Relaxed structures: P63/mmc WS2(0001) on P63/mmc MoSe2(0001)

7 cells of WS2(0001) on 7 of MoSe2(0001), with [5-1-40] along [5-4-10]; the film is strained by +4.5% and +4.5% in the plane and −1.5% along its normal. The learned potential PET-MAD placed the film on the substrate, for up to three pairs of terminations. DFT then relaxed up to 6 Å on each side of the interface, with the rest of the substrate held and the rest of the film rigid, and the same atoms of each slab alone.

The interface (28 Mo, 56 S, 56 Se and 28 W atoms), relaxed in r2SCAN+rVV10:
168
Lattice="-1.655 8.5995 0 -6.6199 -5.733 0 0 0 61.44" pbc="T T F"
Se -6.615 -1.911 6.815
Se -3.305 -1.911 6.815
Se -4.96 0.955 6.815
Se -1.65 0.955 6.815
Se -6.615 3.822 6.815
Se -3.305 3.822 6.815
Se -1.65 6.688 6.815
Mo -6.617 -3.823 8.469
Mo -4.962 -0.956 8.469
Mo -1.652 -0.956 8.469
Mo -6.617 1.91 8.469
Mo -3.307 1.91 8.469
Mo -4.962 4.777 8.469
Mo -1.652 4.777 8.469
Se -6.617 -1.912 10.118
Se -3.307 -1.912 10.118
Se -4.962 0.954 10.118
Se -1.653 0.954 10.118
Se -6.617 3.821 10.118
Se -3.308 3.821 10.118
Se -1.653 6.687 10.118
Se -6.62 -3.822 13.403
Se -4.965 -0.955 13.403
Se -1.655 -0.956 13.403
Se -6.62 1.911 13.403
Se -3.31 1.911 13.403
Se -4.965 4.777 13.403
Se -1.655 4.777 13.403
Mo -6.62 -1.911 15.062
Mo -3.31 -1.911 15.062
Mo -4.965 0.956 15.062
Mo -1.655 0.955 15.062
Mo -6.62 3.822 15.062
Mo -3.31 3.822 15.062
Mo -1.655 6.689 15.062
Se -6.62 -3.822 16.722
Se -4.965 -0.955 16.722
Se -1.655 -0.956 16.722
Se -6.62 1.911 16.722
Se -3.31 1.911 16.722
Se -4.965 4.777 16.722
Se -1.655 4.777 16.722
Se -6.62 -1.911 19.966
Se -3.31 -1.911 19.966
Se -4.965 0.956 19.966
Se -1.655 0.955 19.966
Se -6.62 3.822 19.966
Se -3.31 3.822 19.966
Se -1.655 6.689 19.966
Mo -6.62 -3.822 21.625
Mo -4.965 -0.955 21.625
Mo -1.655 -0.956 21.625
Mo -6.62 1.911 21.625
Mo -3.31 1.911 21.625
Mo -4.965 4.777 21.625
Mo -1.655 4.777 21.625
Se -6.62 -1.911 23.285
Se -3.31 -1.911 23.285
Se -4.965 0.956 23.285
Se -1.655 0.955 23.285
Se -6.62 3.822 23.285
Se -3.31 3.822 23.285
Se -1.655 6.689 23.285
Se -6.628 -3.82 26.534
Se -4.968 -0.953 26.533
Se -1.657 -0.953 26.535
Se -6.629 1.912 26.533
Se -3.315 1.907 26.534
Se -4.969 4.779 26.531
Se -1.659 4.775 26.532
Mo -6.621 -1.91 28.19
Mo -3.312 -1.907 28.189
Mo -4.975 0.957 28.19
Mo -1.66 0.955 28.195
Mo -6.629 3.824 28.188
Mo -3.313 3.817 28.187
Mo -1.661 6.684 28.191
Se -6.625 -3.812 29.849
Se -4.966 -0.95 29.848
Se -6.634 1.915 29.845
Se -3.324 1.906 29.847
Se -4.967 4.779 29.83
Se -1.657 4.77 29.846
Se -1.653 -0.958 29.851
S -6.497 -5.086 33.248
S -6.029 -1.808 33.244
S -2.956 -0.572 33.247
S -5.541 1.472 33.246
S -2.472 2.707 33.249
S -2.009 5.987 33.246
S -5.081 4.749 33.263
W -4.137 -2.074 34.767
W -1.062 -0.846 34.767
W -6.733 -0.028 34.761
W -3.656 1.203 34.767
W -0.584 2.427 34.766
W -6.26 3.244 34.769
W -3.185 4.48 34.768
S -6.497 -5.081 36.285
S -6.027 -1.801 36.282
S -2.954 -0.573 36.285
S -5.551 1.47 36.283
S -2.475 2.704 36.285
S -5.079 4.75 36.288
S -2.002 5.979 36.283
S -4.131 -2.069 39.384
S -1.058 -0.841 39.384
S -6.732 -0.022 39.384
S -3.659 1.207 39.384
S -0.585 2.435 39.384
S -6.259 3.254 39.384
S -3.186 4.483 39.384
W -6.495 -5.071 40.908
W -6.022 -1.795 40.908
W -2.949 -0.567 40.908
W -5.55 1.481 40.908
W -2.476 2.709 40.908
W -5.077 4.757 40.908
W -2.003 5.985 40.908
S -4.132 -2.07 42.431
S -1.058 -0.841 42.431
S -6.732 -0.022 42.431
S -3.659 1.206 42.431
S -0.585 2.435 42.431
S -6.26 3.254 42.431
S -3.186 4.482 42.431
S -6.501 -5.082 45.5
S -6.028 -1.806 45.5
S -2.955 -0.577 45.5
S -5.556 1.47 45.5
S -2.482 2.699 45.5
S -5.083 4.746 45.5
S -2.009 5.974 45.5
W -4.136 -2.079 47.023
W -1.062 -0.851 47.023
W -6.737 -0.032 47.023
W -3.663 1.196 47.023
W -0.59 2.425 47.023
W -6.264 3.244 47.023
W -3.19 4.473 47.023
S -6.501 -5.084 48.544
S -6.028 -1.808 48.544
S -2.955 -0.579 48.544
S -5.556 1.468 48.544
S -2.482 2.697 48.544
S -5.083 4.744 48.544
S -2.009 5.973 48.544
S -4.128 -2.077 51.62
S -1.054 -0.848 51.62
S -6.728 -0.029 51.62
S -3.655 1.199 51.62
S -0.581 2.428 51.62
S -6.255 3.247 51.62
S -3.182 4.475 51.62
W -6.492 -5.08 53.143
W -6.019 -1.804 53.143
W -2.946 -0.575 53.143
W -5.546 1.472 53.143
W -2.473 2.7 53.143
W -5.074 4.748 53.143
W -2 5.976 53.143
S -4.127 -2.079 54.666
S -1.053 -0.85 54.666
S -6.728 -0.031 54.666
S -3.654 1.197 54.666
S -0.581 2.426 54.666
S -6.255 3.245 54.666
S -3.181 4.473 54.666

The strained slab of P63/mmc WS2(0001) alone (56 S and 28 W atoms), relaxed in r2SCAN+rVV10:
84
Lattice="-1.655 8.5995 0 -6.6199 -5.733 0 0 0 34.56" pbc="T T F"
S -6.503 -5.082 6.575
S -6.03 -1.806 6.575
S -2.956 -0.578 6.575
S -5.557 1.47 6.575
S -2.484 2.698 6.575
S -5.084 4.746 6.575
S -2.011 5.974 6.575
W -4.138 -2.079 8.093
W -1.065 -0.85 8.093
W -6.739 -0.031 8.093
W -3.665 1.197 8.093
W -0.592 2.426 8.093
W -6.266 3.244 8.093
W -3.192 4.473 8.093
S -6.503 -5.083 9.61
S -6.03 -1.807 9.61
S -2.956 -0.578 9.61
S -5.557 1.47 9.61
S -2.484 2.698 9.61
S -5.084 4.745 9.61
S -2.011 5.974 9.61
S -4.134 -2.094 12.697
S -1.06 -0.866 12.697
S -6.734 -0.047 12.697
S -3.661 1.181 12.697
S -0.587 2.41 12.697
S -6.261 3.229 12.697
S -3.188 4.457 12.697
W -6.498 -5.096 14.221
W -6.025 -1.82 14.221
W -2.951 -0.592 14.221
W -5.552 1.456 14.221
W -2.478 2.684 14.221
W -5.079 4.732 14.221
W -2.006 5.96 14.221
S -4.134 -2.095 15.744
S -1.06 -0.866 15.744
S -6.735 -0.047 15.744
S -3.661 1.181 15.744
S -0.587 2.41 15.744
S -6.262 3.229 15.744
S -3.188 4.457 15.744
S -6.504 -5.107 18.814
S -6.031 -1.831 18.814
S -2.957 -0.603 18.814
S -5.558 1.445 18.814
S -2.484 2.673 18.814
S -5.085 4.721 18.814
S -2.011 5.949 18.814
W -4.138 -2.105 20.336
W -1.065 -0.876 20.336
W -6.739 -0.057 20.336
W -3.665 1.171 20.336
W -0.592 2.4 20.336
W -6.266 3.219 20.336
W -3.192 4.447 20.336
S -6.503 -5.109 21.858
S -6.031 -1.833 21.858
S -2.957 -0.604 21.858
S -5.558 1.443 21.858
S -2.484 2.672 21.858
S -5.085 4.719 21.858
S -2.011 5.948 21.858
S -4.13 -2.102 24.933
S -1.056 -0.874 24.933
S -6.73 -0.055 24.933
S -3.657 1.174 24.933
S -0.583 2.402 24.933
S -6.258 3.221 24.933
S -3.184 4.45 24.933
W -6.494 -5.105 26.456
W -6.022 -1.829 26.456
W -2.948 -0.601 26.456
W -5.549 1.447 26.456
W -2.475 2.675 26.456
W -5.076 4.723 26.456
W -2.002 5.951 26.456
S -4.129 -2.104 27.979
S -1.056 -0.875 27.979
S -6.73 -0.056 27.979
S -3.656 1.172 27.979
S -0.583 2.401 27.979
S -6.257 3.22 27.979
S -3.183 4.448 27.979
